Relaxed structures: Pm-3m NdHg(100) on P4/nmm ThOTe(001)

5 cells of NdHg(100) on 4 of ThOTe(001), with [02-1] along [100]; the film is strained by −2.8% and −2.8% in the plane and +5.0% along its normal. The learned potential PET-MAD placed the film on the substrate, for up to three pairs of terminations. DFT then relaxed up to 6 Å on each side of the interface, with the rest of the substrate held and the rest of the film rigid, and the same atoms of each slab alone.

The interface (20 Hg, 20 Nd, 24 O, 24 Te and 24 Th atoms), relaxed in r2SCAN+rVV10:
112
Lattice="8.2614 0 0 0 8.2614 0 0 0 51.2" pbc="T T F"
Te 2.063 0 6.763
Te 6.193 0 6.763
Te 2.063 4.131 6.763
Te 6.193 4.131 6.763
Th 4.127 2.065 8.314
Th 8.258 2.065 8.314
Th 4.127 6.196 8.314
Th 8.258 6.196 8.314
O 0 -0.001 9.555
O 4.131 -0.001 9.555
O 2.065 2.066 9.556
O 6.196 2.066 9.556
O 0 4.13 9.555
O 4.131 4.13 9.555
O 2.065 6.196 9.556
O 6.196 6.196 9.556
Th 2.063 0.001 10.823
Th 6.194 0.001 10.823
Th 2.063 4.132 10.823
Th 6.194 4.132 10.823
Te 0 2.065 12.291
Te 4.131 2.065 12.291
Te 0 6.196 12.291
Te 4.131 6.196 12.291
Te 2.065 0 14.419
Te 6.196 0 14.419
Te 2.065 4.131 14.419
Te 6.196 4.131 14.419
Th 0 2.065 15.908
Th 4.131 2.065 15.908
Th 0 6.196 15.908
Th 4.131 6.196 15.908
O 0 0 17.189
O 4.131 0 17.189
O 2.065 2.065 17.189
O 6.196 2.065 17.189
O 0 4.131 17.189
O 4.131 4.131 17.189
O 2.065 6.196 17.189
O 6.196 6.196 17.189
Th 2.065 0 18.469
Th 6.196 0 18.469
Th 2.065 4.131 18.469
Th 6.196 4.131 18.469
Te 0 2.065 19.958
Te 4.131 2.065 19.958
Te 0 6.196 19.958
Te 4.131 6.196 19.958
Te 2.065 0 22.085
Te 6.196 0 22.085
Te 2.065 4.131 22.085
Te 6.196 4.131 22.085
Th 0.015 2.05 23.508
Th 4.115 2.05 23.508
Th 0.016 6.212 23.508
Th 4.115 6.212 23.508
O 6.206 2.044 24.826
O 0.021 4.14 24.826
O 4.108 4.121 24.826
O 6.187 6.219 24.826
O 0.027 0 24.9
O 4.103 0 24.9
O 2.066 2.039 24.9
O 2.066 6.224 24.899
Th 6.196 4.131 25.921
Th 2.065 0.001 26.119
Th 6.196 0.001 26.115
Th 2.065 4.131 26.115
Te 4.258 2.09 27.738
Te 8.237 2.194 27.738
Te 4.154 6.069 27.739
Te 8.133 6.173 27.738
Nd 6.196 4.131 29.756
Nd 7.77 0.185 30.099
Nd 2.248 2.558 30.099
Nd 1.882 5.707 30.099
Nd 4.621 8.08 30.099
Hg 2.065 0.002 32.016
Hg 5.519 1.984 32.019
Hg 0.082 3.457 32.019
Hg 4.048 4.808 32.018
Hg 6.871 6.28 32.018
Nd 7.834 0.773 33.906
Nd 2.836 2.495 33.906
Nd 1.293 5.771 33.906
Nd 4.557 7.492 33.906
Nd 6.195 4.133 34.252
Hg 2.065 0.002 35.933
Hg 5.37 1.654 35.933
Hg 0.413 3.306 35.933
Hg 3.717 4.959 35.933
Hg 7.022 6.611 35.933
Nd 7.848 0.828 37.928
Nd 2.891 2.48 37.928
Nd 6.196 4.133 37.928
Nd 1.239 5.785 37.928
Nd 4.543 7.437 37.928
Hg 2.07 0.005 40.036
Hg 5.375 1.657 40.036
Hg 0.418 3.309 40.036
Hg 3.723 4.962 40.036
Hg 7.027 6.614 40.036
Nd 7.851 0.821 42.107
Nd 2.894 2.473 42.107
Nd 6.199 4.126 42.107
Nd 1.242 5.778 42.107
Nd 4.547 7.43 42.107
Hg 5.372 1.648 44.031
Hg 0.415 3.3 44.031
Hg 3.72 4.953 44.031
Hg 7.024 6.605 44.031
Hg 2.067 8.257 44.031

The strained slab of Pm-3m NdHg(100) alone (20 Hg and 20 Nd atoms), relaxed in r2SCAN+rVV10:
40
Lattice="8.2614 0 0 0 8.2614 0 0 0 28" pbc="T T F"
Nd 7.849 0.832 7.408
Nd 2.892 2.484 7.408
Nd 6.197 4.136 7.407
Nd 1.24 5.789 7.408
Nd 4.544 7.441 7.408
Hg 2.065 0.007 9.177
Hg 5.37 1.66 9.177
Hg 0.413 3.312 9.177
Hg 3.718 4.964 9.177
Hg 7.022 6.617 9.177
Nd 7.848 0.834 11.16
Nd 2.891 2.487 11.16
Nd 6.196 4.139 11.16
Nd 1.239 5.791 11.16
Nd 4.544 7.443 11.16
Hg 2.065 0.009 13.08
Hg 5.37 1.661 13.08
Hg 0.413 3.313 13.08
Hg 3.717 4.966 13.08
Hg 7.022 6.618 13.08
Nd 7.848 0.835 15.075
Nd 2.891 2.487 15.075
Nd 6.196 4.139 15.075
Nd 1.239 5.792 15.075
Nd 4.543 7.444 15.075
Hg 2.07 0.012 17.182
Hg 5.375 1.664 17.182
Hg 0.418 3.316 17.182
Hg 3.723 4.969 17.182
Hg 7.027 6.621 17.182
Nd 7.851 0.828 19.254
Nd 2.894 2.48 19.254
Nd 6.199 4.133 19.254
Nd 1.242 5.785 19.254
Nd 4.547 7.437 19.254
Hg 2.067 0.003 21.178
Hg 5.372 1.655 21.178
Hg 0.415 3.307 21.178
Hg 3.72 4.96 21.178
Hg 7.024 6.612 21.178

The interface (20 Hg, 20 Nd, 24 O, 24 Te and 24 Th atoms), relaxed in r2SCAN+rVV10:
112
Lattice="8.2614 0 0 0 8.2614 0 0 0 51.2" pbc="T T F"
Te 2.063 0 6.636
Te 6.193 0 6.636
Te 2.063 4.131 6.636
Te 6.193 4.131 6.636
Th 4.127 2.065 8.187
Th 8.258 2.065 8.187
Th 4.127 6.196 8.187
Th 8.258 6.196 8.187
O 0 -0.001 9.428
O 4.131 -0.001 9.428
O 2.065 2.066 9.43
O 6.196 2.066 9.43
O 0 4.13 9.428
O 4.131 4.13 9.428
O 2.065 6.196 9.43
O 6.196 6.196 9.43
Th 2.063 0.001 10.697
Th 6.194 0.001 10.697
Th 2.063 4.132 10.697
Th 6.194 4.132 10.697
Te 0 2.065 12.165
Te 4.131 2.065 12.165
Te 0 6.196 12.165
Te 4.131 6.196 12.165
Te 2.065 0 14.293
Te 6.196 0 14.293
Te 2.065 4.131 14.293
Te 6.196 4.131 14.293
Th 0 2.065 15.781
Th 4.131 2.065 15.781
Th 0 6.196 15.781
Th 4.131 6.196 15.781
O 0 0 17.062
O 4.131 0 17.062
O 2.065 2.065 17.062
O 6.196 2.065 17.062
O 0 4.131 17.062
O 4.131 4.131 17.062
O 2.065 6.196 17.062
O 6.196 6.196 17.062
Th 2.065 0 18.343
Th 6.196 0 18.343
Th 2.065 4.131 18.343
Th 6.196 4.131 18.343
Te 0 2.065 19.831
Te 4.131 2.065 19.831
Te 0 6.196 19.831
Te 4.131 6.196 19.831
Te 2.065 0 21.959
Te 6.196 0 21.959
Te 2.065 4.131 21.959
Te 6.196 4.131 21.959
Th 4.133 2.067 23.413
Th 8.259 2.065 23.415
Th 4.133 6.196 23.422
Th 8.26 6.195 23.422
O 0.003 0.005 24.722
O 4.133 0.014 24.723
O 2.066 2.065 24.73
O 6.194 2.065 24.729
O 4.128 4.125 24.723
O 8.261 4.117 24.723
O 2.068 6.196 24.709
O 6.199 6.197 24.721
Th 2.066 0.005 25.956
Th 6.195 0.008 25.972
Th 2.067 4.126 25.96
Th 6.196 4.123 25.975
Te 0 6.197 27.516
Te 4.129 6.189 27.521
Te 4.141 2.07 27.603
Te 8.254 2.066 27.596
Hg 7.14 0.367 30.126
Hg 5.568 4.038 30.09
Hg 2.18 2.278 30.183
Hg 0.819 5.572 30.304
Hg 3.648 7.232 30.29
Nd 4.712 1.421 32.037
Nd 7.979 3.057 32.044
Nd 6.333 6.375 32.16
Nd 2.991 4.681 32.323
Nd 1.419 8.065 32.311
Hg 7.092 0.648 34.097
Hg 5.584 3.843 34.07
Hg 2.223 2.24 34.158
Hg 0.463 5.505 34.193
Hg 3.943 7.236 34.183
Nd 4.686 1.416 36.093
Nd 7.991 3.069 36.093
Nd 3.034 4.721 36.093
Nd 6.338 6.373 36.093
Nd 1.382 8.026 36.093
Hg 7.165 0.59 38.088
Hg 2.208 2.243 38.088
Hg 5.512 3.895 38.088
Hg 0.555 5.547 38.088
Hg 3.86 7.199 38.088
Nd 4.688 1.415 40.192
Nd 7.992 3.067 40.192
Nd 3.035 4.719 40.192
Nd 6.34 6.372 40.192
Nd 1.383 8.024 40.192
Hg 7.17 0.586 42.368
Hg 2.213 2.238 42.368
Hg 5.518 3.891 42.368
Hg 0.561 5.543 42.368
Hg 3.865 7.195 42.368
Nd 4.689 1.407 44.335
Nd 7.993 3.059 44.335
Nd 3.037 4.712 44.335
Nd 6.341 6.364 44.335
Nd 1.384 8.016 44.335

The strained slab of Pm-3m NdHg(100) alone (20 Hg and 20 Nd atoms), relaxed in r2SCAN+rVV10:
40
Lattice="8.2614 0 0 0 8.2614 0 0 0 28" pbc="T T F"
Hg 7.172 0.59 7.11
Hg 2.215 2.242 7.11
Hg 5.52 3.894 7.11
Hg 0.563 5.546 7.11
Hg 3.868 7.199 7.11
Nd 4.694 1.415 8.972
Nd 7.998 3.068 8.972
Nd 3.041 4.72 8.972
Nd 6.346 6.372 8.972
Nd 1.389 8.024 8.972
Hg 7.172 0.591 10.957
Hg 2.215 2.243 10.957
Hg 5.519 3.896 10.957
Hg 0.562 5.548 10.957
Hg 3.867 7.2 10.957
Nd 4.693 1.418 12.936
Nd 7.998 3.07 12.936
Nd 3.041 4.723 12.936
Nd 6.345 6.375 12.936
Nd 1.389 8.027 12.936
Hg 7.171 0.592 14.932
Hg 2.215 2.244 14.932
Hg 5.519 3.896 14.932
Hg 0.562 5.549 14.932
Hg 3.867 7.201 14.932
Nd 4.694 1.416 17.036
Nd 7.999 3.068 17.036
Nd 3.042 4.721 17.036
Nd 6.347 6.373 17.036
Nd 1.39 8.025 17.036
Hg 7.177 0.588 19.211
Hg 2.22 2.24 19.211
Hg 5.525 3.892 19.211
Hg 0.568 5.544 19.211
Hg 3.872 7.197 19.211
Nd 4.696 1.408 21.178
Nd 8 3.061 21.178
Nd 3.043 4.713 21.178
Nd 6.348 6.365 21.178
Nd 1.391 8.018 21.178
